Relaxed surfaces of La2PCsS2 (R-3m)

Miller indices refer to the conventional cell with roughly a = 4.3 Å, c = 69.2 Å. A slab's termination, or an adsorbate's site, needn't be the most stable one. Unless it was free, the lattice is the bulk crystal's, which may come from another functional.

A (0001) slab (4 Cs, 8 La, 4 P and 8 S atoms), relaxed in r2SCAN+rVV10 with the first 14 atoms held:
24
Lattice="4.2962 0 0 0 7.4412 0 0 0 39.4172" pbc="T T F"
P 0 0 13.952
P 2.148 3.721 13.952
La 0 2.48 15.692
La 2.148 6.201 15.692
P 2.148 1.24 17.432
P 0 4.961 17.432
La 0 0 19.196
La 2.148 3.721 19.196
S 0 2.48 20.702
S 2.148 6.201 20.702
Cs 2.148 1.24 23.194
Cs 0 4.961 23.194
S 0 2.48 25.684
S 2.148 6.201 25.684
Cs 0 0.035 8.513
S 0 2.454 10.704
S 2.148 6.23 10.658
La 2.148 1.262 12.212
La 0 4.933 12.159
La 2.148 3.739 27.181
La 0 7.415 27.244
S 0 4.935 28.711
S 2.148 1.269 28.764
Cs 0 2.523 30.905

A (1 0 -1 10) slab (8 Cs, 16 La, 8 P and 16 S atoms), relaxed in r2SCAN+rVV10:
48
Lattice="4.2962 0 0 0 26.1634 0 0 0 29.8398" pbc="T T F"
S 0 21.654 8.298
Cs 0 25.05 8.827
S 2.148 1.754 9.243
La 0 3.498 9.693
La 2.148 21.173 9.912
P 2.148 5.697 9.958
La 0 7.7 10.184
P 2.148 9.854 10.378
La 0 11.891 10.617
Cs 0 16.591 10.638
S 2.148 13.863 10.786
S 2.148 23.522 11.455
S 0 20.081 11.732
Cs 2.148 0.577 12.522
S 0 3.362 12.518
La 2.148 5.246 12.891
P 0 7.41 13.126
La 0 22.643 13.243
La 2.148 9.507 13.326
P 0 11.663 13.504
La 2.148 13.825 13.708
S 0 15.728 14.003
Cs 2.148 18.592 13.982
S 0 25.125 14.791
S 2.148 21.911 15.049
S 2.148 5.145 15.837
Cs 0 2.281 15.858
La 0 7.047 16.131
P 2.148 9.21 16.336
La 0 11.366 16.513
La 2.148 24.393 16.597
P 2.148 13.463 16.714
La 0 15.626 16.949
S 2.148 17.511 17.322
Cs 0 20.296 17.318
S 2.148 0.792 18.107
S 0 23.514 18.384
S 0 7.01 19.054
Cs 2.148 4.282 19.202
La 2.148 8.981 19.223
P 0 11.018 19.462
La 2.148 13.172 19.656
P 0 15.176 19.881
La 0 25.863 19.928
La 2.148 17.374 20.147
S 0 19.118 20.597
Cs 2.148 21.986 21.013
S 2.148 25.382 21.542

A (10-14) slab (6 Cs, 12 La, 6 P and 12 S atoms), relaxed in r2SCAN+rVV10 with the first 18 atoms held:
36
Lattice="4.2962 0 0 0 23.5653 0 0 0 30.1953" pbc="T T F"
S 0 5.318 12.515
S 2.148 20.767 12.994
La 0 14.164 13.147
La 2.148 7.051 13.411
S 0 0.448 13.564
S 2.148 15.897 14.043
P 0 9.038 14.251
Cs 0 18.594 14.731
La 2.148 10.999 15.098
La 2.148 22.782 15.098
Cs 0 3.405 15.464
P 0 12.961 15.944
S 2.148 6.101 16.152
S 0 21.55 16.632
La 2.148 14.947 16.785
La 0 7.835 17.048
S 2.148 1.232 17.201
S 0 16.681 17.68
Cs 0 1.901 8.262
S 2.148 4.624 8.998
La 0 6.263 9.875
S 2.148 23.265 10.03
P 2.148 8.307 10.709
La 0 22.125 11.52
La 0 10.196 11.555
Cs 2.148 2.654 11.881
P 2.148 12.223 12.35
P 2.148 9.776 17.846
Cs 2.148 19.345 18.315
La 0 11.803 18.64
La 0 23.439 18.675
P 2.148 13.692 19.486
S 2.148 22.299 20.165
La 0 15.736 20.32
S 2.148 17.375 21.197
Cs 0 20.098 21.934

A (0001) slab (8 Cs, 16 La, 8 P and 16 S atoms), relaxed in r2SCAN+rVV10 with the first 28 atoms held:
48
Lattice="4.2962 0 0 0 7.4412 0 0 0 62.4545" pbc="T T F"
La 0 0 19.196
La 2.148 3.721 19.196
S 0 2.48 20.702
S 2.148 6.201 20.702
Cs 2.148 1.24 23.194
Cs 0 4.961 23.194
S 0 2.48 25.684
S 2.148 6.201 25.684
La 0 0 27.211
La 2.148 3.721 27.211
S 2.148 1.24 28.738
S 0 4.961 28.738
Cs 0 2.48 31.227
Cs 2.148 6.201 31.227
S 2.148 1.24 33.719
S 0 4.961 33.719
La 0 0 35.225
La 2.148 3.721 35.225
P 0 2.48 36.99
P 2.148 6.201 36.99
La 2.148 1.24 38.729
La 0 4.961 38.729
P 0 0 40.469
P 2.148 3.721 40.469
La 0 2.48 42.234
La 2.148 6.201 42.234
S 2.148 1.24 43.739
S 0 4.961 43.739
Cs 0 0.049 8.512
S 0 2.448 10.713
S 2.148 6.237 10.652
La 2.148 1.261 12.219
La 0 4.936 12.153
P 2.148 3.737 13.941
P 0 7.425 13.962
La 0 2.481 15.695
La 2.148 6.201 15.688
P 2.148 1.244 17.428
P 0 4.957 17.435
Cs 2.148 3.727 46.231
Cs 0 7.433 46.23
S 2.148 1.2 48.709
S 0 4.998 48.738
La 0 2.496 50.196
La 2.148 6.179 50.302
S 2.148 3.679 51.73
S 0 0.047 51.816
Cs 2.148 1.311 53.946
